Relaxed surfaces of Mg3Ni20B6 (Fm-3m)

Miller indices refer to the conventional cell with roughly a = 10.5 Å. A slab's termination, or an adsorbate's site, needn't be the most stable one. Unless it was free, the lattice is the bulk crystal's, which may come from another functional.

A (111) slab with C added as an adsorbate (12 B, 1 C, 6 Mg and 40 Ni atoms), relaxed in RPBE with the first 40 atoms held:
59
Lattice="7.5474 0 0 -3.7737 6.5363 0 0 0 25.6748" pbc="T T F"
Ni 0 0 6.018
Mg 0 4.358 6.432
B 1.676 0.968 6.724
B 5.871 0.968 6.724
B 3.774 4.601 6.724
Ni 3.774 0.732 6.981
Ni 2.52 2.902 6.981
Ni 5.027 2.902 6.981
Ni 0 2.024 7.344
Ni -2.021 5.524 7.344
Ni 2.021 5.524 7.344
Ni 1.734 1.001 8.748
Ni 5.813 1.001 8.748
Ni 3.774 4.534 8.748
Ni -1.284 3.616 9.005
Ni 1.284 3.616 9.005
Ni 0 5.84 9.005
B 0 1.997 9.433
B -2.045 5.538 9.433
B 2.045 5.538 9.433
Mg 3.774 2.179 9.562
Ni 0 0 10.132
Ni 2.49 0.045 11.102
Ni 5.058 0.045 11.102
Ni 1.284 2.133 11.102
Ni 6.263 2.133 11.102
Mg 0 4.358 11.102
Ni 2.568 4.358 11.102
Ni 4.979 4.358 11.102
Ni 3.774 2.179 12.072
Mg 0 0 12.643
B 3.774 0.182 12.772
B 2.045 3.177 12.772
B 5.503 3.177 12.772
Ni 0 2.875 13.199
Ni -1.284 5.099 13.199
Ni 1.284 5.099 13.199
Ni 2.05 1.184 13.48
Ni 5.497 1.184 13.48
Ni 3.774 4.169 13.48
Ni 3.767 0.214 14.893
Ni 5.467 3.132 14.869
Ni 2.075 3.196 14.868
Ni 0.002 1.466 15.224
Ni -2.515 5.841 15.179
Ni 2.531 5.821 15.187
B 3.813 4.155 15.548
B 5.449 1.126 15.643
B 2.042 1.278 15.582
Mg -0.07 4.353 15.645
Ni 3.77 2.173 16.427
Ni 2.455 0.128 17.124
Ni 6.176 2.214 17.12
Ni -2.387 4.393 17.105
Ni 1.118 2.546 17.195
Ni 1.042 6.128 17.228
Ni 2.806 4.279 17.304
C 1.051 4.334 17.648
Mg -0.061 0.105 17.689

A (111) slab with C added as an adsorbate (12 B, 1 C, 6 Mg and 40 Ni atoms), relaxed in RPBE with the first 40 atoms held:
59
Lattice="7.5474 0 0 -3.7737 6.5363 0 0 0 25.6748" pbc="T T F"
Ni 0 0 6.018
Mg 0 4.358 6.432
B 1.676 0.968 6.724
B 5.871 0.968 6.724
B 3.774 4.601 6.724
Ni 3.774 0.732 6.981
Ni 2.52 2.902 6.981
Ni 5.027 2.902 6.981
Ni 0 2.024 7.344
Ni -2.021 5.524 7.344
Ni 2.021 5.524 7.344
Ni 1.734 1.001 8.748
Ni 5.813 1.001 8.748
Ni 3.774 4.534 8.748
Ni -1.284 3.616 9.005
Ni 1.284 3.616 9.005
Ni 0 5.84 9.005
B 0 1.997 9.433
B -2.045 5.538 9.433
B 2.045 5.538 9.433
Mg 3.774 2.179 9.562
Ni 0 0 10.132
Ni 2.49 0.045 11.102
Ni 5.058 0.045 11.102
Ni 1.284 2.133 11.102
Ni 6.263 2.133 11.102
Mg 0 4.358 11.102
Ni 2.568 4.358 11.102
Ni 4.979 4.358 11.102
Ni 3.774 2.179 12.072
Mg 0 0 12.643
B 3.774 0.182 12.772
B 2.045 3.177 12.772
B 5.503 3.177 12.772
Ni 0 2.875 13.199
Ni -1.284 5.099 13.199
Ni 1.284 5.099 13.199
Ni 2.05 1.184 13.48
Ni 5.497 1.184 13.48
Ni 3.774 4.169 13.48
Ni 3.767 0.131 14.865
Ni 2.04 3.195 14.881
Ni 5.535 3.2 14.864
Ni -2.537 5.866 15.144
Ni 2.503 5.748 15.239
Ni -0.082 1.489 15.25
B 2.014 1.214 15.543
B 3.801 4.182 15.497
B 5.464 1.173 15.57
Mg 0.045 4.32 16.014
Ni 3.759 2.132 16.322
Ni 2.555 0.089 17.126
Ni 1.26 2.196 17.149
Ni -2.352 4.525 17.097
Ni 1.205 6.484 17.131
Ni 5.983 2.233 17.291
Ni 2.759 4.141 17.278
Mg 7.493 0.05 17.748
C 4.333 3.12 17.796

A (111) slab with C added as an adsorbate (12 B, 1 C, 6 Mg and 40 Ni atoms), relaxed in RPBE with the first 41 atoms held:
59
Lattice="7.5474 0 0 -3.7737 6.5363 0 0 0 25.6748" pbc="T T F"
Mg 0 0 5.399
Ni 2.553 0.032 6.044
Ni 4.995 0.032 6.044
Ni 1.304 2.195 6.044
Ni 6.244 2.195 6.044
Ni 2.525 4.31 6.044
Ni 5.023 4.31 6.044
Ni 3.774 2.179 6.773
Mg 0 4.358 7.176
B 2.078 1.2 7.622
B 5.469 1.2 7.622
B 3.774 4.137 7.622
Ni 0 1.457 7.981
Ni -2.512 5.808 7.981
Ni 2.512 5.808 7.981
Ni 3.774 0.154 8.304
Ni 2.02 3.191 8.304
Ni 5.527 3.191 8.304
Ni 2.05 1.184 9.695
Ni 5.497 1.184 9.695
Ni 3.774 4.169 9.695
Ni 0 2.875 9.976
Ni -1.284 5.099 9.976
Ni 1.284 5.099 9.976
B 3.774 0.182 10.403
B 2.045 3.177 10.403
B 5.503 3.177 10.403
Mg 0 0 10.532
Ni 3.774 2.179 11.102
Ni 2.49 0.045 12.072
Ni 5.058 0.045 12.072
Ni 1.284 2.133 12.072
Ni 6.263 2.133 12.072
Mg 0 4.358 12.072
Ni 2.568 4.358 12.072
Ni 4.979 4.358 12.072
Ni 0 0 13.043
Mg 3.774 2.179 13.613
B 0 1.997 13.742
B -2.045 5.538 13.742
B 2.045 5.538 13.742
Ni -1.304 3.588 14.214
Ni 1.29 3.612 14.193
Ni 0.02 5.871 14.162
Ni 1.727 0.997 14.391
Ni 5.813 0.981 14.435
Ni 3.785 4.59 14.531
Ni -1.788 5.599 15.837
Ni -0.023 1.935 15.858
Ni 1.926 5.52 15.886
Ni 3.814 0.775 16.174
Ni 2.4 2.818 16.171
Ni 5.043 2.9 16.321
B 1.683 0.98 16.417
B 5.875 0.931 16.477
B 3.415 4.406 16.668
Mg -0.007 4.224 16.888
C 4.868 4.614 17.111
Ni -3.668 6.383 17.113

A (111) slab (12 B, 6 Mg and 40 Ni atoms), relaxed in RPBE with the first 40 atoms held:
58
Lattice="7.5474 0 0 -3.7737 6.5363 0 0 0 25.6748" pbc="T T F"
Ni 0 0 6.018
Mg 0 4.358 6.432
B 1.676 0.968 6.724
B 5.871 0.968 6.724
B 3.774 4.601 6.724
Ni 3.774 0.732 6.981
Ni 2.52 2.902 6.981
Ni 5.027 2.902 6.981
Ni 0 2.024 7.344
Ni -2.021 5.524 7.344
Ni 2.021 5.524 7.344
Ni 1.734 1.001 8.748
Ni 5.813 1.001 8.748
Ni 3.774 4.534 8.748
Ni -1.284 3.616 9.005
Ni 1.284 3.616 9.005
Ni 0 5.84 9.005
B 0 1.997 9.433
B -2.045 5.538 9.433
B 2.045 5.538 9.433
Mg 3.774 2.179 9.562
Ni 0 0 10.132
Ni 2.49 0.045 11.102
Ni 5.058 0.045 11.102
Ni 1.284 2.133 11.102
Ni 6.263 2.133 11.102
Mg 0 4.358 11.102
Ni 2.568 4.358 11.102
Ni 4.979 4.358 11.102
Ni 3.774 2.179 12.072
Mg 0 0 12.643
B 3.774 0.182 12.772
B 2.045 3.177 12.772
B 5.503 3.177 12.772
Ni 0 2.875 13.199
Ni -1.284 5.099 13.199
Ni 1.284 5.099 13.199
Ni 2.05 1.184 13.48
Ni 5.497 1.184 13.48
Ni 3.774 4.169 13.48
Ni 3.773 0.155 14.871
Ni 2.021 3.191 14.872
Ni 5.527 3.191 14.871
Ni -0.001 1.455 15.195
Ni -2.514 5.808 15.194
Ni 2.511 5.806 15.193
B 2.077 1.199 15.555
B 5.47 1.199 15.554
B 3.775 4.136 15.553
Mg -0.001 4.357 15.991
Ni 3.774 2.178 16.407
Ni 2.552 0.031 17.132
Ni 4.992 0.026 17.132
Ni 1.302 2.195 17.133
Ni 6.24 2.194 17.131
Ni 2.521 4.309 17.131
Ni 5.02 4.31 17.131
Mg 7.544 0 17.769

A (111) slab with O added as an adsorbate (12 B, 6 Mg, 40 Ni and 1 O atoms), relaxed in RPBE with the first 41 atoms held:
59
Lattice="7.5474 0 0 -3.7737 6.5363 0 0 0 25.6748" pbc="T T F"
Mg 0 0 5.399
Ni 2.553 0.032 6.044
Ni 4.995 0.032 6.044
Ni 1.304 2.195 6.044
Ni 6.244 2.195 6.044
Ni 2.525 4.31 6.044
Ni 5.023 4.31 6.044
Ni 3.774 2.179 6.773
Mg 0 4.358 7.176
B 2.078 1.2 7.622
B 5.469 1.2 7.622
B 3.774 4.137 7.622
Ni 0 1.457 7.981
Ni -2.512 5.808 7.981
Ni 2.512 5.808 7.981
Ni 3.774 0.154 8.304
Ni 2.02 3.191 8.304
Ni 5.527 3.191 8.304
Ni 2.05 1.184 9.695
Ni 5.497 1.184 9.695
Ni 3.774 4.169 9.695
Ni 0 2.875 9.976
Ni -1.284 5.099 9.976
Ni 1.284 5.099 9.976
B 3.774 0.182 10.403
B 2.045 3.177 10.403
B 5.503 3.177 10.403
Mg 0 0 10.532
Ni 3.774 2.179 11.102
Ni 2.49 0.045 12.072
Ni 5.058 0.045 12.072
Ni 1.284 2.133 12.072
Ni 6.263 2.133 12.072
Mg 0 4.358 12.072
Ni 2.568 4.358 12.072
Ni 4.979 4.358 12.072
Ni 0 0 13.043
Mg 3.774 2.179 13.613
B 0 1.997 13.742
B -2.045 5.538 13.742
B 2.045 5.538 13.742
Ni -1.298 3.608 14.212
Ni 1.282 3.598 14.201
Ni -0.017 5.847 14.201
Ni 5.812 0.994 14.394
Ni 3.767 4.537 14.394
Ni 1.741 1.005 14.5
Ni -0.028 1.961 15.835
Ni -2.089 5.531 15.835
Ni 2.024 5.526 15.82
Ni 3.811 0.756 16.136
Ni 2.56 2.923 16.136
Ni 5.041 2.911 16.208
B 5.834 0.947 16.417
B 3.737 4.579 16.417
Mg -0.021 4.346 16.68
B 1.852 1.069 16.833
Ni 3.67 6.477 17.268
O 1.384 0.799 18.055

A (111) slab with O added as an adsorbate (12 B, 6 Mg, 40 Ni and 1 O atoms), relaxed in RPBE with the first 40 atoms held:
59
Lattice="7.5474 0 0 -3.7737 6.5363 0 0 0 25.6748" pbc="T T F"
Ni 0 0 6.018
Mg 0 4.358 6.432
B 1.676 0.968 6.724
B 5.871 0.968 6.724
B 3.774 4.601 6.724
Ni 3.774 0.732 6.981
Ni 2.52 2.902 6.981
Ni 5.027 2.902 6.981
Ni 0 2.024 7.344
Ni -2.021 5.524 7.344
Ni 2.021 5.524 7.344
Ni 1.734 1.001 8.748
Ni 5.813 1.001 8.748
Ni 3.774 4.534 8.748
Ni -1.284 3.616 9.005
Ni 1.284 3.616 9.005
Ni 0 5.84 9.005
B 0 1.997 9.433
B -2.045 5.538 9.433
B 2.045 5.538 9.433
Mg 3.774 2.179 9.562
Ni 0 0 10.132
Ni 2.49 0.045 11.102
Ni 5.058 0.045 11.102
Ni 1.284 2.133 11.102
Ni 6.263 2.133 11.102
Mg 0 4.358 11.102
Ni 2.568 4.358 11.102
Ni 4.979 4.358 11.102
Ni 3.774 2.179 12.072
Mg 0 0 12.643
B 3.774 0.182 12.772
B 2.045 3.177 12.772
B 5.503 3.177 12.772
Ni 0 2.875 13.199
Ni -1.284 5.099 13.199
Ni 1.284 5.099 13.199
Ni 2.05 1.184 13.48
Ni 5.497 1.184 13.48
Ni 3.774 4.169 13.48
Ni 3.78 0.173 14.879
Ni 2.039 3.187 14.879
Ni 5.516 3.185 14.866
Ni -0.008 1.439 15.19
Ni -2.531 5.809 15.19
Ni 2.508 5.806 15.173
B 2.081 1.201 15.538
B 5.459 1.183 15.575
B 3.754 4.136 15.575
Mg 0.007 4.362 15.928
Ni 3.773 2.178 16.405
Ni 2.52 0.027 17.111
Ni -1.273 2.223 17.095
Ni 1.284 2.169 17.111
Ni -2.485 4.323 17.095
Ni 4.965 0.011 17.2
Ni 2.492 4.294 17.2
Mg 0.052 0.03 17.992
O 2.168 5.609 18.454

A (111) slab with O added as an adsorbate (12 B, 6 Mg, 40 Ni and 1 O atoms), relaxed in RPBE with the first 41 atoms held:
59
Lattice="7.5474 0 0 -3.7737 6.5363 0 0 0 25.6748" pbc="T T F"
Mg 0 0 5.399
Ni 2.553 0.032 6.044
Ni 4.995 0.032 6.044
Ni 1.304 2.195 6.044
Ni 6.244 2.195 6.044
Ni 2.525 4.31 6.044
Ni 5.023 4.31 6.044
Ni 3.774 2.179 6.773
Mg 0 4.358 7.176
B 2.078 1.2 7.622
B 5.469 1.2 7.622
B 3.774 4.137 7.622
Ni 0 1.457 7.981
Ni -2.512 5.808 7.981
Ni 2.512 5.808 7.981
Ni 3.774 0.154 8.304
Ni 2.02 3.191 8.304
Ni 5.527 3.191 8.304
Ni 2.05 1.184 9.695
Ni 5.497 1.184 9.695
Ni 3.774 4.169 9.695
Ni 0 2.875 9.976
Ni -1.284 5.099 9.976
Ni 1.284 5.099 9.976
B 3.774 0.182 10.403
B 2.045 3.177 10.403
B 5.503 3.177 10.403
Mg 0 0 10.532
Ni 3.774 2.179 11.102
Ni 2.49 0.045 12.072
Ni 5.058 0.045 12.072
Ni 1.284 2.133 12.072
Ni 6.263 2.133 12.072
Mg 0 4.358 12.072
Ni 2.568 4.358 12.072
Ni 4.979 4.358 12.072
Ni 0 0 13.043
Mg 3.774 2.179 13.613
B 0 1.997 13.742
B -2.045 5.538 13.742
B 2.045 5.538 13.742
Ni -1.319 3.61 14.204
Ni 1.319 3.61 14.204
Ni 0 5.859 14.196
Ni 1.732 1.009 14.413
Ni 5.815 1.009 14.413
Ni 3.774 4.538 14.468
Ni 0 2.035 15.8
Ni -2.036 5.546 15.835
Ni 2.036 5.546 15.835
Ni 3.774 0.66 16.23
Ni 2.441 2.795 16.261
Ni 5.107 2.795 16.261
B 1.675 0.94 16.441
B 5.872 0.94 16.441
Mg 0 4.374 16.715
B 3.774 4.658 16.667
Ni 0 0.104 17.221
O 3.774 3.592 17.518

A (111) slab (12 B, 6 Mg and 40 Ni atoms), relaxed in RPBE with the first 41 atoms held:
58
Lattice="7.5474 0 0 -3.7737 6.5363 0 0 0 25.6748" pbc="T T F"
Mg 0 0 5.399
Ni 2.553 0.032 6.044
Ni 4.995 0.032 6.044
Ni 1.304 2.195 6.044
Ni 6.244 2.195 6.044
Ni 2.525 4.31 6.044
Ni 5.023 4.31 6.044
Ni 3.774 2.179 6.773
Mg 0 4.358 7.176
B 2.078 1.2 7.622
B 5.469 1.2 7.622
B 3.774 4.137 7.622
Ni 0 1.457 7.981
Ni -2.512 5.808 7.981
Ni 2.512 5.808 7.981
Ni 3.774 0.154 8.304
Ni 2.02 3.191 8.304
Ni 5.527 3.191 8.304
Ni 2.05 1.184 9.695
Ni 5.497 1.184 9.695
Ni 3.774 4.169 9.695
Ni 0 2.875 9.976
Ni -1.284 5.099 9.976
Ni 1.284 5.099 9.976
B 3.774 0.182 10.403
B 2.045 3.177 10.403
B 5.503 3.177 10.403
Mg 0 0 10.532
Ni 3.774 2.179 11.102
Ni 2.49 0.045 12.072
Ni 5.058 0.045 12.072
Ni 1.284 2.133 12.072
Ni 6.263 2.133 12.072
Mg 0 4.358 12.072
Ni 2.568 4.358 12.072
Ni 4.979 4.358 12.072
Ni 0 0 13.043
Mg 3.774 2.179 13.613
B 0 1.997 13.742
B -2.045 5.538 13.742
B 2.045 5.538 13.742
Ni -1.299 3.607 14.199
Ni 1.301 3.606 14.198
Ni 0 5.86 14.198
Ni 1.733 1.001 14.433
Ni 5.814 1 14.432
Ni 3.773 4.535 14.432
Ni 0 2.019 15.837
Ni -2.025 5.527 15.837
Ni 2.023 5.525 15.838
Ni 3.773 0.733 16.215
Ni 2.522 2.901 16.215
Ni 5.025 2.901 16.213
B 1.677 0.968 16.459
B 5.872 0.968 16.459
B 3.774 4.602 16.459
Mg -0.001 4.357 16.744
Ni 0 0 17.17
